Relaxed structures: Im-3m K(100) on I4/mmm Ba2HfS4(001)

4 cells of K(100) on 5 of Ba2HfS4(001), with [010] along [2-10]; the film is strained by +3.8% and +3.8% in the plane and −4.8% along its normal. The learned potential PET-MAD placed the film on the substrate, for up to three pairs of terminations. DFT then relaxed up to 6 Å on each side of the interface, with the rest of the substrate held and the rest of the film rigid, and the same atoms of each slab alone.

The interface (Ba30Hf15K20S60), relaxed in r2SCAN+rVV10:
125
Lattice="4.9221 9.8442 0 -9.8442 4.9221 0 0 0 48" pbc="T T F"
S -4.925 4.919 7.234
S -0.003 4.919 7.234
S -4.925 9.841 7.234
S -0.003 9.841 7.234
S 4.919 9.841 7.234
Ba -2.458 2.459 7.653
Ba -7.38 7.381 7.653
Ba -2.458 7.381 7.653
Ba 2.464 7.381 7.653
Ba -2.458 12.303 7.653
S -4.918 2.459 9.794
S 0.004 2.459 9.794
S -7.382 4.919 9.793
Hf -4.921 4.92 9.753
S -2.46 4.919 9.793
Hf 0.001 4.92 9.753
S -4.918 7.381 9.794
S 0.004 7.381 9.794
S -7.382 9.841 9.793
Hf -4.921 9.842 9.753
S -2.46 9.841 9.793
Hf 0.001 9.842 9.753
S 2.462 9.841 9.793
S -4.918 12.303 9.794
Hf -4.921 14.764 9.753
Ba -2.461 2.461 12.027
Ba -7.383 7.383 12.027
Ba -2.461 7.383 12.027
Ba 2.461 7.383 12.027
Ba -2.461 12.305 12.027
S 0 0 12.346
S -4.922 4.922 12.346
S 0 4.922 12.346
S -4.922 9.844 12.346
S 0 9.844 12.346
S -2.461 2.461 15.102
S -7.383 7.383 15.102
S -2.461 7.383 15.102
S 2.461 7.383 15.102
S -2.461 12.305 15.102
Ba 0 0 15.42
Ba -4.922 4.922 15.42
Ba 0 4.922 15.42
Ba -4.922 9.844 15.42
Ba 0 9.844 15.42
S -4.922 2.461 17.658
Hf -2.461 2.461 17.658
S 0 2.461 17.658
S -7.383 4.922 17.658
S -2.461 4.922 17.658
S 2.461 4.922 17.658
Hf -7.383 7.383 17.658
S -4.922 7.383 17.658
Hf -2.461 7.383 17.658
S 0 7.383 17.658
Hf 2.461 7.383 17.658
S -2.461 9.844 17.658
S 2.461 9.844 17.658
S -4.922 12.305 17.658
Hf -2.461 12.305 17.658
Ba 0 0 19.896
Ba -4.922 4.922 19.896
Ba 0 4.922 19.896
Ba -4.922 9.844 19.896
Ba 0 9.844 19.896
S -2.461 2.461 20.215
S -7.383 7.383 20.215
S -2.461 7.383 20.215
S 2.461 7.383 20.215
S -2.461 12.305 20.215
S 0 0 22.97
S -4.922 4.922 22.97
S 0 4.922 22.97
S -4.922 9.844 22.97
S 0 9.844 22.97
Ba -2.461 2.461 23.289
Ba -7.383 7.383 23.289
Ba -2.461 7.383 23.289
Ba 2.461 7.383 23.289
Ba -2.461 12.305 23.289
Hf 0.002 0.007 25.512
S -0.006 2.463 25.533
S -7.385 4.92 25.529
Hf -4.93 4.924 25.511
S -2.462 4.925 25.514
Hf 0.006 4.921 25.51
S 2.463 4.926 25.532
S -4.921 7.381 25.536
S 0.017 7.385 25.549
Hf -4.923 9.837 25.51
S -2.459 9.826 25.544
Hf 0.001 9.844 25.531
S -4.923 12.306 25.513
S -0.017 12.304 25.542
S 2.461 9.862 25.551
Ba -2.51 2.52 27.582
Ba -2.422 7.335 27.584
Ba -7.39 7.387 27.577
Ba 2.517 7.422 27.585
Ba -2.509 12.261 27.576
S -9.817 4.91 28.129
S -4.913 4.933 28.127
S -0.013 4.902 28.125
S -4.938 9.859 28.124
S -0.002 9.848 28.186
K -0.491 0.895 30.948
K -5.912 4.519 30.936
K 0.83 5.386 30.963
K -4.528 8.991 30.965
K -0.042 9.867 31.382
K -2.548 4.934 33.412
K -4.996 12.327 33.455
K -7.456 7.409 33.826
K -1.308 1.251 35.766
K -6.23 3.712 35.766
K 1.153 6.173 35.766
K -3.769 8.634 35.766
K -2.537 4.937 38.288
K -7.459 7.398 38.288
K -0.076 9.859 38.288
K -4.998 12.32 38.288
K -1.307 1.25 40.811
K -6.229 3.711 40.811
K 1.155 6.172 40.811
K -3.768 8.633 40.811

The strained slab of Im-3m K(100) alone (K20), relaxed in r2SCAN+rVV10:
20
Lattice="4.9221 9.8442 0 -9.8442 4.9221 0 0 0 23.04" pbc="T T F"
K -1.295 1.266 6.542
K -6.202 3.716 6.514
K 1.19 6.155 6.511
K -3.772 8.645 6.542
K -2.532 4.947 9.039
K -7.462 7.4 9.048
K -0.073 9.86 9.032
K -4.99 12.332 9.038
K -1.313 1.253 11.483
K -6.235 3.714 11.483
K 1.148 6.175 11.483
K -3.774 8.636 11.483
K -2.543 4.939 14.006
K -7.465 7.4 14.006
K -0.081 9.861 14.006
K -5.004 12.322 14.006
K -1.312 1.251 16.529
K -6.234 3.712 16.529
K 1.149 6.174 16.529
K -3.773 8.634 16.529
